Relaxed structures: amorphous C78Si16B6 at 2.921 g/cm³

A learned potential made each cell by melting and quenching, and DFT then relaxed it at 0 K.

A cell of the glass, at a fixed density (6 B, 78 C and 16 Si atoms), relaxed in r2SCAN+rVV10:
100
Lattice="9.3786 0 0 0 9.3786 0 0 0 9.3786" pbc="T T T"
Si 2.014 4.533 0.044
C 6.957 6.642 0.047
C 4.769 1.8 0.068
C 8.366 2.25 0.346
C 1.381 1.537 0.497
C 1.393 6.284 0.502
C 5.689 0.667 0.557
C 7.551 3.371 0.641
C 0.374 2.436 0.68
C 9.22 6.423 0.826
Si 5.766 3.187 0.857
C 3.498 4.136 0.897
C 4.74 4.874 0.9
Si 5.071 8.232 0.873
Si 3.214 1.657 1.088
C 0.793 3.727 1.222
B 1.496 9.172 1.239
C 3.023 9.209 1.22
C 6.705 7.367 1.325
Si 8.636 4.679 1.519
C 9.011 7.646 1.709
C 7.802 8.283 1.8
C 6.213 0.935 1.894
Si 2.346 6.92 2.058
C 3.746 8.2 2.116
C 4.984 5.289 2.237
C 7.43 0.272 2.315
C 0.906 8.14 2.254
B 3.174 3.685 2.353
C 1.617 3.525 2.463
B 5.539 2.122 2.676
C 3.92 2.246 2.682
Si 6.24 6.401 2.855
C 8.206 1.029 3.204
C 3.983 4.816 3.265
C 8.574 4.769 3.476
C 2.826 5.845 3.536
B 4.455 8.613 3.537
C 7.901 2.409 3.559
C 6.54 2.898 3.59
C 0.984 3.052 3.59
C 0.713 8.732 3.556
C 8.933 3.312 3.687
C 9.316 0.428 3.827
C 3.21 1.636 3.758
C 5.731 7.776 3.976
C 6.242 4.139 4.147
C 7.231 5.314 4.057
C 0.221 5.654 4.075
C 4.038 0.528 4.327
B 1.917 2.07 4.357
C 1.627 5.558 4.356
C 4.79 4.375 4.512
C 6.832 7.904 4.796
C 9.055 6.572 4.916
C 1.119 8.497 4.978
C 7.638 6.611 5.137
Si 3.458 6.972 5.075
C 4.898 1.21 5.237
C 0.323 0.4 5.265
Si 4 2.859 5.404
C 1.456 1.306 5.681
C 1.834 6.182 5.704
C 0.698 7.259 5.735
Si 2.813 9.262 5.663
C 7.164 9 5.762
B 6.183 0.846 5.884
Si 4.884 5.553 6.023
C 8.568 0.326 6.167
C 8.245 1.738 6.54
C 6.885 1.959 6.611
C 1.228 2.357 6.617
C 7.506 6.675 6.739
C 9.225 2.723 6.784
C 2.488 2.942 7.021
C 6.361 3.217 6.967
C 8.725 4.054 7.045
C 7.244 4.292 7.028
C 1.673 5.425 7.037
C 6.54 5.578 6.998
C 7.361 8.202 7.105
C 4.945 3.373 7.151
C 0.301 7.553 7.202
C 3.646 0.082 7.342
C 0.161 5.146 7.253
C 8.798 8.742 7.403
C 4.159 4.631 7.478
C 2.619 4.338 7.563
C 8.753 6.377 7.581
Si 4.009 1.873 7.74
Si 4.746 7.976 7.957
C 6.438 8.687 8.097
Si 1.769 6.947 8.2
C 9.075 0.181 8.613
Si 5.389 5.787 8.586
Si 2.651 8.903 8.75
C 6.734 0.355 8.927
C 8.258 6.465 9.034
C 1.018 0.296 9.132
C 8.041 0.979 9.082

A cell of the glass, at a fixed density (6 B, 78 C and 16 Si atoms), relaxed in r2SCAN+rVV10:
100
Lattice="9.3786 0 0 0 9.3786 0 0 0 9.3786" pbc="T T T"
C 5.051 5.598 0.069
Si 2.804 6.588 0.218
C 1.476 7.818 0.199
C 8.023 8.963 0.201
C 7.062 1.745 0.416
C 6.161 2.781 0.382
C 2.126 1.656 0.573
C 4.662 7.029 0.605
C 2.657 4.903 0.72
C 6.674 0.366 0.764
C 0.913 0.829 0.868
B 4.157 4.599 0.94
C 0.38 4.294 1.08
C 7.783 6.687 1.184
C 1.527 8.886 1.195
C 8.485 7.978 1.316
B 8.382 2.356 1.414
Si 4.559 2.74 1.376
C 0.577 7.741 1.48
C 3.073 1.638 1.562
C 1.621 4.534 1.646
C 0.014 1.318 2.003
C 8.701 3.825 1.981
Si 4.281 7.743 2.214
C 6.537 0.325 2.312
C 2.562 8.693 2.292
Si 7.591 5.37 2.433
Si 5.257 4.829 2.604
C 2.892 0.794 2.794
B 1.4 7.717 2.835
Si 8.091 8.902 2.91
C 1.903 4.339 3.016
C 5.343 9.017 3.003
C 5.231 2.94 3.109
C 0.007 0.735 3.251
Si 6.764 1.87 3.416
C 9.082 3.593 3.392
C 4.286 6.315 3.399
B 4.202 0.596 3.559
C 1.013 3.642 3.879
Si 2.685 5.63 4.043
Si 1.564 1.083 4.11
C 7.984 3.123 4.135
Si 8.751 6.3 4.242
C 1.191 6.91 4.168
C 7.832 7.965 4.479
C 5.046 6.613 4.64
Si 6.001 8.159 4.561
Si 4.687 3.311 4.765
C 1.352 2.754 5.039
C 4.204 0.778 5.091
C 7.314 3.668 5.219
C 6.667 1.33 5.274
C 3.672 4.803 5.412
C 8.512 8.797 5.546
C 5.59 0.364 5.569
Si 0.853 8.039 5.611
C 1.86 0.166 5.727
C 4.821 5.732 5.658
C 3.864 2.107 5.819
C 6.313 2.809 5.773
C 3.263 9.244 5.838
C 8.012 0.855 5.871
Si 9.29 2.176 6.107
Si 8.013 5.139 6.076
C 2.529 2.75 6.199
C 2.965 4.147 6.599
C 5.206 0.125 6.904
C 5.52 5.856 6.892
C 4.012 8.753 6.887
C 1.174 0.963 6.989
C 6.836 6.275 6.973
C 1.794 4.936 7.143
B 8.278 9.154 7.076
Si 5.149 2.585 7.237
C 8.845 3.708 7.16
C 1.173 7.305 7.248
C 2.125 6.25 7.356
C 2.049 2.01 7.465
C 4.016 4.101 7.755
C 0.614 4.411 7.786
C 3.425 6.569 7.848
C 0.319 0.102 7.899
C 5.534 0.85 8.029
C 4.549 5.529 7.979
C 3.978 7.904 7.951
C 7.298 7.042 8.16
C 7.682 8.335 8.22
C 0.954 8.172 8.257
C 8.265 3.463 8.623
C 2.419 2.381 8.751
B 3.23 3.707 9.058
C 6.851 3.876 9.131
C 0.071 4.313 9.082
C 4.809 8.166 9.055
C 5.493 0.037 9.208
C 9.154 0.715 9.171
C 8.362 2.044 9.22
C 6.461 5.163 9.354
C 7.311 6.31 9.362

A cell of the glass, at a fixed density (6 B, 78 C and 16 Si atoms), relaxed in r2SCAN+rVV10:
100
Lattice="9.3786 0 0 0 9.3786 0 0 0 9.3786" pbc="T T T"
C 0.548 2.783 0.024
C 0.998 0.422 0.211
C 1.426 5.511 0.172
C 1.977 6.872 0.425
C 0.383 8.537 0.408
Si 8.696 3.852 0.84
Si 5.925 7.966 1.081
C 0.405 5.249 1.2
Si 7.269 1.525 1.293
C 3.394 4.381 1.271
C 0.935 7.518 1.306
C 6.664 6.277 1.378
Si 5.246 4.955 1.647
C 5.876 2.822 1.72
C 9.345 6.432 1.757
C 4.568 2.213 1.959
C 3.481 3.047 1.959
C 4.401 7.765 2.12
C 8.454 2.666 2.253
C 6.755 9.306 2.271
B 7.924 6.781 2.362
C 3.663 8.92 2.421
C 1.189 8.1 2.637
C 4.39 0.886 2.709
Si 2.767 5.384 2.802
C 4.196 6.493 2.762
C 7.935 8.391 2.82
C 2.329 8.874 2.932
B 9.344 8.967 3.048
C 2.634 2.851 3.168
Si 0.659 2.746 3.263
Si 6.96 3.019 3.315
C 5.715 0.396 3.366
C 1.979 0.573 3.706
Si 0.85 6.092 3.661
B 3.19 1.475 3.757
C 0.548 0.85 3.88
Si 7.376 5.233 3.931
Si 5.234 5.816 4.048
C 3.033 4.026 4.115
C 5.28 8.692 4.327
C 6.318 1.449 4.408
C 0.632 4.183 4.53
C 4.442 4.213 4.559
Si 7.707 8.267 4.647
C 6.033 7.546 4.747
C 3.925 1.136 5.201
C 4.283 9.087 5.184
C 7.222 0.584 5.31
C 5.203 3.374 5.284
C 2.06 3.935 5.305
Si 8.921 1.325 5.432
C 5.171 1.91 5.425
C 7.226 4.994 5.876
Si 0.957 6.98 5.9
C 3.616 8.06 5.89
C 2.776 1.372 6.009
C 1.97 2.545 6.045
Si 8.984 4.426 6.035
C 5.635 6.892 5.957
C 6.287 3.831 6.155
C 8.734 7.919 6.244
C 2.279 8.268 6.213
C 2.007 0.235 6.372
C 4.357 6.993 6.416
C 6.508 0.304 6.559
B 2.188 4.726 6.734
C 6.675 6.159 6.726
C 0.821 2.138 6.752
C 8.92 2.767 6.765
C 0.779 0.664 6.874
C 5.728 1.499 6.905
C 0.848 5.457 6.98
C 9.033 9.195 7.036
C 7.66 7.27 7.184
C 6.519 2.842 7.268
C 5.591 3.989 7.546
C 6.811 8.635 7.625
B 7.86 2.422 7.813
C 4.223 3.6 7.891
C 4.757 1.214 7.967
C 3.226 4.674 8
C 5.997 5.417 7.978
Si 4.238 6.354 8.136
C 8.072 9.296 8.206
C 3.941 2.29 8.324
B 0.427 5.981 8.325
C 8.468 6.858 8.46
C 5.67 8.358 8.614
C 4.593 9.311 8.55
C 8.083 1.267 8.929
C 2.747 1.972 9.019
C 8.698 8.207 9.021
C 3.314 8.927 9.093
C 3.043 7.489 9.156
C 2.383 0.623 9.312
C 0.125 1.463 9.334
C 1.873 3.05 9.263
C 2.456 4.42 9.327
Si 7.337 5.553 9.258

A cell of the glass, at a fixed density (6 B, 78 C and 16 Si atoms), relaxed in r2SCAN+rVV10:
100
Lattice="9.3786 0 0 0 9.3786 0 0 0 9.3786" pbc="T T T"
Si 5.893 7.047 0.033
C 5.322 2.405 0.237
C 7.724 7.739 0.231
C 1.068 1.666 0.436
C 3.509 9.212 0.423
C 3.984 2.912 0.574
C 3.118 5.963 0.679
Si 8.421 6.066 0.692
C 6.551 0.485 0.867
C 7.955 3.068 0.996
B 0.908 3.089 1.084
C 7.631 8.906 1.242
B 6.465 2.33 1.32
Si 6.781 4.53 1.251
C 1.106 8.367 1.262
Si 9.294 0.375 1.373
B 2.352 9.258 1.45
Si 1.821 4.825 1.452
Si 4.859 0.049 1.71
C 0.442 5.977 2.02
C 9.099 2.974 2.087
Si 4.132 6.76 2.097
Si 4.057 3.068 2.425
C 5.889 3.343 2.436
C 1.108 7.332 2.425
C 2.475 0.876 2.63
C 9.225 1.565 2.77
C 3.913 1.184 2.928
C 2.72 4.239 3
Si 7.206 8.536 3.017
C 9.212 5.34 3.236
C 2.519 7.178 3.161
C 1.33 1.319 3.297
C 9.049 3.877 3.305
C 6.535 3.855 3.61
B 3.127 5.646 3.84
C 4.86 5.937 3.767
Si 9.243 7.827 3.818
C 8.281 1.7 4.015
Si 1.39 3.553 4.1
C 7.151 0.649 4.202
C 7.891 3.357 4.159
C 5.965 4.954 4.234
B 4.51 1.548 4.345
Si 5.391 7.697 4.304
C 9.114 6.092 4.381
C 2.651 8.001 4.387
C 1.223 1.754 4.655
C 5.943 1.302 4.815
C 3.807 8.536 4.875
C 9.25 1.314 5.105
C 9.154 9.073 5.239
C 2.437 5.572 5.271
C 3.635 2.115 5.43
C 7.904 4.117 5.533
C 7.635 9.147 5.461
C 1.85 4.383 5.622
C 6.596 4.99 5.55
C 8.646 5.522 5.617
C 2.218 1.704 5.684
C 6.713 7.898 5.67
C 2.023 7.865 5.827
B 7.309 6.501 6.059
C 6.241 1.444 6.159
C 2.338 6.522 6.289
C 3.287 8.813 6.287
C 0.597 8.478 6.391
C 8.731 1.789 6.454
C 7.511 0.776 6.601
C 8.282 3.24 6.646
C 2.473 0.584 6.707
C 4.09 2.221 6.731
C 6.085 5.59 6.751
C 1.9 3.896 6.912
C 1.757 2.444 6.967
C 8.597 6.172 6.982
C 5.379 1.953 7.115
Si 5.569 7.41 7.139
C 1.171 0.161 7.348
C 0.512 1.592 7.412
C 9.209 7.53 7.418
C 4.062 8.337 7.382
C 2.964 1.75 7.585
C 2.586 6.076 7.601
C 2.6 4.678 7.834
C 7.473 0.093 7.924
C 8.291 3.768 7.901
C 6.599 5.214 8.055
C 8.108 5.254 8.156
C 8.147 8.299 8.262
C 5.733 1.763 8.458
Si 1.178 8.099 8.745
C 3.495 8.201 8.714
C 6.601 0.731 8.839
C 0.169 2.011 8.752
C 2.887 6.868 8.846
C 8.558 2.925 9.031
Si 3.901 4.534 9.12
C 5.744 5.01 9.146
Si 2.882 1.566 9.364
